Relaxed point defects in GaSbZr2Pt2 (I-42d)

Each is one defect in a periodic cell, named by the atoms that it adds and removes. Nearby atoms may have rearranged, and its site needn't be the most stable one. Unless it was free, the lattice is the bulk crystal's, which may come from another functional.

One interstitial H atom (Ga2HPt4Sb2Zr4), relaxed in r2SCAN with the lattice free:
13
Lattice="-6.2994 0.0046 -0.0447 3.1921 3.1673 6.2899 12.679 12.6792 12.6195" pbc="T T T"
Pt -4.764 1.525 1.497
Ga -0.03 3.116 3.103
Zr -3.247 3.054 3.28
Sb 0.029 6.3 6.324
Zr 3.186 6.303 6.339
Pt 1.677 7.856 7.905
Zr 3.215 9.475 9.383
Pt 4.793 7.974 11.001
Pt 7.959 11.075 11.031
Ga 6.429 12.616 12.618
Sb 9.567 12.637 15.69
H 14.379 14.956 17.434
Zr 12.848 15.731 18.737
